Relaxed structures from a DFT study of Al(CH3CH(CH2)CH3)2(N(CH3)2) adsorbed on Al-terminated Al3Ta(110)

They can include metastable forms and reference structures, such as a clean host or a free molecule. Learned potentials proposed many of the starting structures, and made any amorphous part.

A slab (Al89C10H24NTa24), relaxed in rev-vdW-DF2 with the first 64 atoms held:
148
Lattice="13.8361 0 0 -3.2695 13.4442 0 0 0 27.5" pbc="T T F"
Al 2.39 0.84 6
Al 9.308 0.84 6
Al 0.252 2.521 6
Al 7.17 2.521 6
Al 5.032 4.201 6
Al 11.95 4.201 6
Al 2.893 5.882 6
Al 9.811 5.882 6
Al 0.755 7.562 6
Al 7.673 7.562 6
Al -1.383 9.243 6
Al 5.535 9.243 6
Al 3.397 10.923 6
Al 10.315 10.923 6
Al 1.259 12.604 6
Al 8.177 12.604 6
Al 0 0 7.36
Ta 6.918 0 7.36
Al 4.78 1.681 7.36
Ta 11.698 1.681 7.36
Ta 2.642 3.361 7.36
Al 9.56 3.361 7.36
Al 0.503 5.042 7.36
Ta 7.421 5.042 7.36
Ta -1.635 6.722 7.36
Al 5.283 6.722 7.36
Ta 3.145 8.403 7.36
Al 10.063 8.403 7.36
Al 1.007 10.083 7.36
Ta 7.925 10.083 7.36
Ta -1.131 11.764 7.36
Al 5.787 11.764 7.36
Al 2.39 0.84 8.72
Al 9.308 0.84 8.72
Al 0.252 2.521 8.72
Al 7.17 2.521 8.72
Al 5.032 4.201 8.72
Al 11.95 4.201 8.72
Al 2.893 5.882 8.72
Al 9.811 5.882 8.72
Al 0.755 7.562 8.72
Al 7.673 7.562 8.72
Al -1.383 9.243 8.72
Al 5.535 9.243 8.72
Al 3.397 10.923 8.72
Al 10.315 10.923 8.72
Al 1.259 12.604 8.72
Al 8.177 12.604 8.72
Ta 0 0 10.079
Al 6.918 0 10.079
Ta 4.78 1.681 10.079
Al 11.698 1.681 10.079
Al 2.642 3.361 10.079
Ta 9.56 3.361 10.079
Ta 0.503 5.042 10.079
Al 7.421 5.042 10.079
Al -1.635 6.722 10.079
Ta 5.283 6.722 10.079
Al 3.145 8.403 10.079
Ta 10.063 8.403 10.079
Ta 1.007 10.083 10.079
Al 7.925 10.083 10.079
Al -1.131 11.764 10.079
Ta 5.787 11.764 10.079
Al 2.386 0.832 11.444
Al 9.307 0.84 11.41
Al 0.254 2.523 11.375
Al 7.162 2.517 11.416
Al 5.029 4.193 11.417
Al 11.949 4.204 11.412
Al 2.892 5.881 11.41
Al 9.809 5.881 11.416
Al 0.757 7.566 11.415
Al 7.672 7.559 11.416
Al -1.375 9.249 11.403
Al 5.537 9.243 11.411
Al 3.399 10.925 11.384
Al 10.321 10.932 11.399
Al 1.253 12.599 11.435
Al 8.181 12.607 11.413
Ta 11.687 1.69 12.778
Ta 2.622 3.358 12.781
Ta 7.416 5.034 12.795
Ta -1.636 6.73 12.789
Ta 3.155 8.395 12.782
Ta 7.934 10.082 12.788
Ta 3.655 13.425 12.783
Ta -1.126 11.778 12.877
Al -0.001 0.035 12.987
Al 4.739 1.628 13.044
Al 9.548 3.358 13.005
Al 0.504 5.067 12.991
Al 5.283 6.71 13.008
Al 10.066 8.404 13.015
Al 1.035 10.093 12.982
Al 5.815 11.769 12.985
Al 9.298 0.836 14.049
Al 7.158 2.505 14.05
Al 0.206 2.58 13.971
Al 11.928 4.22 14.047
Al 2.894 5.866 14.05
Al -1.367 9.236 14.029
Al 5.558 9.227 14.047
Al 3.474 10.896 13.983
Al 10.298 10.943 14.011
Al 5.019 4.183 14.052
Al 9.804 5.885 14.055
Al 0.77 7.559 14.053
Al 7.677 7.555 14.054
Al 8.17 12.618 14.051
Al 2.319 0.921 14.191
Al 1.347 12.559 14.158
Al -0.917 12.238 15.746
H 0.553 2.436 16.108
H 1.001 10.167 16.094
N 1.068 12.3 16.11
H 13.273 0.163 16.325
H -1.477 9.338 16.256
C 2.119 0.976 16.424
H 2.933 1.724 16.352
H 4.838 0.897 16.484
H 9.877 9.781 16.453
H 2.59 10.855 16.537
C 1.493 10.992 16.636
C 0.86 1.716 16.91
H 2.839 13.172 16.887
C 1.747 13.343 16.904
H 10.364 8.193 17.09
C 13.493 0.82 17.182
C 10.464 9.28 17.242
C -1.907 9.719 17.228
H 2.461 0.365 17.287
C -1.76 11.252 17.287
H 12.593 1.424 17.374
H -2.751 11.701 17.459
H 1.245 10.909 17.709
H 1.983 3.313 17.892
H 1.411 13.331 17.957
H 13.671 0.188 18.067
C 1.177 2.6 18.122
H -1.222 7.893 18.206
H 10.002 9.543 18.208
H -1.155 11.538 18.171
C -1.129 8.984 18.323
H -0.06 9.235 18.308
H 0.291 3.172 18.437
H 1.503 1.981 18.974
H -1.527 9.256 19.314

A slab (Al89C10H24NTa24), relaxed in rev-vdW-DF2 with the first 64 atoms held:
148
Lattice="13.8361 0 0 -3.2695 13.4442 0 0 0 27.5" pbc="T T F"
Al 2.39 0.84 6
Al 9.308 0.84 6
Al 0.252 2.521 6
Al 7.17 2.521 6
Al 5.032 4.201 6
Al 11.95 4.201 6
Al 2.893 5.882 6
Al 9.811 5.882 6
Al 0.755 7.562 6
Al 7.673 7.562 6
Al -1.383 9.243 6
Al 5.535 9.243 6
Al 3.397 10.923 6
Al 10.315 10.923 6
Al 1.259 12.604 6
Al 8.177 12.604 6
Al 0 0 7.36
Ta 6.918 0 7.36
Al 4.78 1.681 7.36
Ta 11.698 1.681 7.36
Ta 2.642 3.361 7.36
Al 9.56 3.361 7.36
Al 0.503 5.042 7.36
Ta 7.421 5.042 7.36
Ta -1.635 6.722 7.36
Al 5.283 6.722 7.36
Ta 3.145 8.403 7.36
Al 10.063 8.403 7.36
Al 1.007 10.083 7.36
Ta 7.925 10.083 7.36
Ta -1.131 11.764 7.36
Al 5.787 11.764 7.36
Al 2.39 0.84 8.72
Al 9.308 0.84 8.72
Al 0.252 2.521 8.72
Al 7.17 2.521 8.72
Al 5.032 4.201 8.72
Al 11.95 4.201 8.72
Al 2.893 5.882 8.72
Al 9.811 5.882 8.72
Al 0.755 7.562 8.72
Al 7.673 7.562 8.72
Al -1.383 9.243 8.72
Al 5.535 9.243 8.72
Al 3.397 10.923 8.72
Al 10.315 10.923 8.72
Al 1.259 12.604 8.72
Al 8.177 12.604 8.72
Ta 0 0 10.079
Al 6.918 0 10.079
Ta 4.78 1.681 10.079
Al 11.698 1.681 10.079
Al 2.642 3.361 10.079
Ta 9.56 3.361 10.079
Ta 0.503 5.042 10.079
Al 7.421 5.042 10.079
Al -1.635 6.722 10.079
Ta 5.283 6.722 10.079
Al 3.145 8.403 10.079
Ta 10.063 8.403 10.079
Ta 1.007 10.083 10.079
Al 7.925 10.083 10.079
Al -1.131 11.764 10.079
Ta 5.787 11.764 10.079
Al 2.389 0.839 11.413
Al 9.306 0.839 11.417
Al 0.254 2.521 11.415
Al 7.17 2.52 11.416
Al 5.033 4.202 11.414
Al 11.953 4.204 11.394
Al 2.895 5.88 11.407
Al 9.815 5.888 11.398
Al 0.751 7.559 11.38
Al 7.676 7.564 11.417
Al 5.535 9.243 11.411
Al 3.394 10.923 11.416
Al 10.317 10.925 11.39
Al 1.257 12.599 11.415
Al 8.177 12.605 11.412
Al -1.385 9.239 11.453
Ta 11.696 1.685 12.789
Ta 2.651 3.355 12.787
Ta 7.427 5.045 12.79
Ta 3.141 8.395 12.792
Ta 7.921 10.089 12.788
Ta -1.147 11.763 12.789
Ta 3.645 13.442 12.796
Ta -1.627 6.717 12.851
Al 0 0.021 12.99
Al 4.782 1.676 13.009
Al 9.561 3.365 13
Al 0.521 5.022 12.967
Al 5.29 6.724 13.002
Al 10.081 8.434 13.01
Al 0.978 10.064 13.021
Al 5.78 11.763 13.007
Al 11.977 4.184 14.005
Al 2.915 5.862 14.039
Al 9.807 5.899 14.023
Al 0.779 7.522 13.977
Al 10.294 10.973 13.995
Al 8.163 12.616 14.049
Al 2.39 0.827 14.051
Al 9.303 0.844 14.057
Al 0.267 2.516 14.059
Al 7.174 2.523 14.057
Al 5.043 4.199 14.054
Al 7.67 7.571 14.054
Al 5.53 9.242 14.052
Al 3.388 10.916 14.054
Al 1.249 12.593 14.053
Al -1.407 9.279 14.211
H 9.755 4.835 15.953
Al -1.523 6.978 16.026
H 0.402 5.301 16.092
N -1.444 9.001 16.18
H 0.684 9.133 16.335
H 10.289 9.272 16.402
H 1.06 6.864 16.543
H -0.184 10.661 16.629
C 0.198 6.185 16.734
C -0.22 9.568 16.79
H -2.561 10.712 16.796
H 11.915 3.96 16.861
H 9.862 7.204 16.871
C 11.23 9.608 16.86
C 10.027 5.069 17.019
C 10.659 6.466 17.08
H 10.516 2.962 17.323
C 10.978 3.953 17.447
H 7.986 5.735 17.414
H 8.243 3.995 17.698
H 1.685 4.096 17.766
C 8.706 4.991 17.79
H 11.21 9.33 17.93
H -0.191 9.37 17.874
H 10.947 6.658 18.137
C 0.303 5.733 18.206
H 2.479 5.612 18.25
H -0.532 5.042 18.414
C 1.608 4.962 18.442
H 11.254 4.073 18.508
H 8.877 5.194 18.86
H 1.01 7.623 19.023
H -0.762 7.44 19.07
C 0.192 6.901 19.185
H 1.682 4.595 19.479
H 0.255 6.555 20.228

A slab (Al89C10H24NTa24), relaxed in rev-vdW-DF2 with the first 64 atoms held:
148
Lattice="13.8361 0 0 -3.2695 13.4442 0 0 0 27.5" pbc="T T F"
Al 2.39 0.84 6
Al 9.308 0.84 6
Al 0.252 2.521 6
Al 7.17 2.521 6
Al 5.032 4.201 6
Al 11.95 4.201 6
Al 2.893 5.882 6
Al 9.811 5.882 6
Al 0.755 7.562 6
Al 7.673 7.562 6
Al -1.383 9.243 6
Al 5.535 9.243 6
Al 3.397 10.923 6
Al 10.315 10.923 6
Al 1.259 12.604 6
Al 8.177 12.604 6
Al 0 0 7.36
Ta 6.918 0 7.36
Al 4.78 1.681 7.36
Ta 11.698 1.681 7.36
Ta 2.642 3.361 7.36
Al 9.56 3.361 7.36
Al 0.503 5.042 7.36
Ta 7.421 5.042 7.36
Ta -1.635 6.722 7.36
Al 5.283 6.722 7.36
Ta 3.145 8.403 7.36
Al 10.063 8.403 7.36
Al 1.007 10.083 7.36
Ta 7.925 10.083 7.36
Ta -1.131 11.764 7.36
Al 5.787 11.764 7.36
Al 2.39 0.84 8.72
Al 9.308 0.84 8.72
Al 0.252 2.521 8.72
Al 7.17 2.521 8.72
Al 5.032 4.201 8.72
Al 11.95 4.201 8.72
Al 2.893 5.882 8.72
Al 9.811 5.882 8.72
Al 0.755 7.562 8.72
Al 7.673 7.562 8.72
Al -1.383 9.243 8.72
Al 5.535 9.243 8.72
Al 3.397 10.923 8.72
Al 10.315 10.923 8.72
Al 1.259 12.604 8.72
Al 8.177 12.604 8.72
Ta 0 0 10.079
Al 6.918 0 10.079
Ta 4.78 1.681 10.079
Al 11.698 1.681 10.079
Al 2.642 3.361 10.079
Ta 9.56 3.361 10.079
Ta 0.503 5.042 10.079
Al 7.421 5.042 10.079
Al -1.635 6.722 10.079
Ta 5.283 6.722 10.079
Al 3.145 8.403 10.079
Ta 10.063 8.403 10.079
Ta 1.007 10.083 10.079
Al 7.925 10.083 10.079
Al -1.131 11.764 10.079
Ta 5.787 11.764 10.079
Al 2.389 0.841 11.404
Al 9.305 0.833 11.398
Al 0.25 2.521 11.412
Al 7.166 2.517 11.404
Al 5.03 4.201 11.407
Al 11.949 4.202 11.415
Al 2.895 5.883 11.414
Al 9.813 5.883 11.416
Al 0.757 7.567 11.415
Al 7.673 7.562 11.411
Al -1.38 9.244 11.416
Al 5.532 9.242 11.389
Al 10.316 10.924 11.411
Al 1.264 12.607 11.389
Al 8.174 12.602 11.411
Al 3.399 10.928 11.454
Ta 11.693 1.676 12.792
Ta 2.633 3.368 12.782
Ta 7.423 5.036 12.792
Ta -1.631 6.724 12.795
Ta 3.161 8.402 12.787
Ta 7.929 10.078 12.788
Ta -1.129 11.769 12.793
Ta 6.902 0.002 12.857
Al 13.832 -0.001 12.999
Al 4.764 1.703 12.967
Al 9.561 3.361 13.015
Al 0.503 5.047 13.007
Al 5.285 6.704 12.987
Al 10.07 8.403 13.005
Al 1.034 10.102 13.021
Al 5.768 11.741 13.017
Al 9.319 0.836 14.028
Al 2.367 0.86 14.031
Al 7.153 2.527 14.023
Al 5.02 4.21 14.044
Al 7.687 7.549 14.049
Al 5.559 9.191 13.993
Al 1.23 12.648 13.993
Al 8.188 12.595 14.039
Al 0.244 2.524 14.05
Al 11.949 4.2 14.055
Al 2.894 5.893 14.052
Al 9.818 5.88 14.056
Al 0.765 7.571 14.053
Al -1.374 9.246 14.054
Al 10.321 10.922 14.052
Al 3.416 10.869 14.212
H 4.496 1.999 15.878
H 9.286 0.063 16.076
Al 3.461 13.114 16.053
N 3.453 11.109 16.189
H 1.338 10.847 16.331
H 5.567 11 16.424
H 8.404 1.472 16.68
H 2.299 9.4 16.726
H 4.702 9.459 16.715
H 0.934 13.059 16.729
C 8.485 0.369 16.797
C 2.261 10.501 16.821
C 4.652 10.558 16.847
C 4.583 1.719 16.95
C 5.059 0.259 17.02
H 2.457 1.22 17.101
H 6.57 2.64 17.145
H 2.823 2.926 17.461
H 5.217 3.737 17.496
H 11.067 0.819 17.628
C 3.193 1.893 17.572
C 5.567 2.697 17.597
H 2.207 10.76 17.893
H 4.633 10.764 17.932
H 1.969 13.439 18.084
C 9.082 0.089 18.193
H 6.141 12.479 18.219
C 10.324 0.959 18.428
H 10.046 2.027 18.439
H 3.22 1.65 18.648
H 5.674 2.483 18.674
H 3.931 13.063 19.215
C 8.067 0.29 19.319
H 7.688 1.324 19.323
H 10.807 0.725 19.39
H 8.527 0.097 20.3

A slab (Al89C10H24NTa24), relaxed in rev-vdW-DF2 with the first 64 atoms held:
148
Lattice="13.8361 0 0 -3.2695 13.4442 0 0 0 27.5" pbc="T T F"
Al 2.39 0.84 6
Al 9.308 0.84 6
Al 0.252 2.521 6
Al 7.17 2.521 6
Al 5.032 4.201 6
Al 11.95 4.201 6
Al 2.893 5.882 6
Al 9.811 5.882 6
Al 0.755 7.562 6
Al 7.673 7.562 6
Al -1.383 9.243 6
Al 5.535 9.243 6
Al 3.397 10.923 6
Al 10.315 10.923 6
Al 1.259 12.604 6
Al 8.177 12.604 6
Al 0 0 7.36
Ta 6.918 0 7.36
Al 4.78 1.681 7.36
Ta 11.698 1.681 7.36
Ta 2.642 3.361 7.36
Al 9.56 3.361 7.36
Al 0.503 5.042 7.36
Ta 7.421 5.042 7.36
Ta -1.635 6.722 7.36
Al 5.283 6.722 7.36
Ta 3.145 8.403 7.36
Al 10.063 8.403 7.36
Al 1.007 10.083 7.36
Ta 7.925 10.083 7.36
Ta -1.131 11.764 7.36
Al 5.787 11.764 7.36
Al 2.39 0.84 8.72
Al 9.308 0.84 8.72
Al 0.252 2.521 8.72
Al 7.17 2.521 8.72
Al 5.032 4.201 8.72
Al 11.95 4.201 8.72
Al 2.893 5.882 8.72
Al 9.811 5.882 8.72
Al 0.755 7.562 8.72
Al 7.673 7.562 8.72
Al -1.383 9.243 8.72
Al 5.535 9.243 8.72
Al 3.397 10.923 8.72
Al 10.315 10.923 8.72
Al 1.259 12.604 8.72
Al 8.177 12.604 8.72
Ta 0 0 10.079
Al 6.918 0 10.079
Ta 4.78 1.681 10.079
Al 11.698 1.681 10.079
Al 2.642 3.361 10.079
Ta 9.56 3.361 10.079
Ta 0.503 5.042 10.079
Al 7.421 5.042 10.079
Al -1.635 6.722 10.079
Ta 5.283 6.722 10.079
Al 3.145 8.403 10.079
Ta 10.063 8.403 10.079
Ta 1.007 10.083 10.079
Al 7.925 10.083 10.079
Al -1.131 11.764 10.079
Ta 5.787 11.764 10.079
Al 2.386 0.832 11.444
Al 9.307 0.84 11.41
Al 0.254 2.523 11.375
Al 7.162 2.517 11.416
Al 5.029 4.193 11.417
Al 11.949 4.204 11.412
Al 2.892 5.881 11.41
Al 9.809 5.881 11.416
Al 0.757 7.565 11.415
Al 7.672 7.559 11.416
Al -1.375 9.249 11.403
Al 5.537 9.243 11.411
Al 3.399 10.926 11.384
Al 10.321 10.932 11.398
Al 1.253 12.599 11.436
Al 8.181 12.607 11.413
Ta 11.687 1.69 12.778
Ta 2.622 3.358 12.781
Ta 7.416 5.034 12.794
Ta -1.636 6.73 12.789
Ta 3.155 8.395 12.782
Ta 7.933 10.082 12.787
Ta 3.655 13.425 12.784
Ta -1.127 11.778 12.877
Al 0 0.035 12.988
Al 4.739 1.627 13.046
Al 9.548 3.358 13.006
Al 0.504 5.067 12.991
Al 5.283 6.71 13.007
Al 10.065 8.404 13.015
Al 1.034 10.093 12.98
Al 5.815 11.769 12.985
Al 9.298 0.836 14.049
Al 7.158 2.505 14.05
Al 0.206 2.58 13.972
Al 11.929 4.22 14.047
Al 2.893 5.866 14.05
Al -1.367 9.236 14.028
Al 5.559 9.227 14.047
Al 3.474 10.896 13.982
Al 10.298 10.943 14.01
Al 5.018 4.183 14.052
Al 9.804 5.885 14.055
Al 0.769 7.559 14.053
Al 7.677 7.555 14.054
Al 8.17 12.618 14.051
Al 2.321 0.921 14.193
Al 1.347 12.556 14.159
Al -0.921 12.235 15.743
H 0.584 2.46 16.112
H 0.98 10.15 16.076
N 1.064 12.282 16.11
H 13.276 0.198 16.323
H -1.505 9.343 16.256
C 2.132 0.981 16.421
H 2.955 1.718 16.352
H 9.853 9.815 16.445
H 4.85 0.872 16.503
H 2.573 10.822 16.529
C 1.477 10.966 16.626
C 0.882 1.734 16.911
H 2.839 13.131 16.902
C 1.749 13.313 16.916
H 10.321 8.22 17.081
C 13.506 0.85 17.182
C 10.433 9.306 17.235
C -1.934 9.728 17.227
H 2.466 0.361 17.281
C -1.771 11.26 17.287
H 12.613 1.464 17.378
H -2.757 11.719 17.462
H 1.225 10.877 17.697
H 2.025 3.314 17.898
H 1.408 13.295 17.967
H 13.678 0.213 18.065
C 1.211 2.609 18.125
H -1.272 7.894 18.205
H 9.97 9.572 18.2
H -1.16 11.539 18.168
C -1.168 8.984 18.323
H -0.096 9.224 18.311
H 0.332 3.19 18.445
H 1.53 1.982 18.975
H -1.565 9.26 19.313
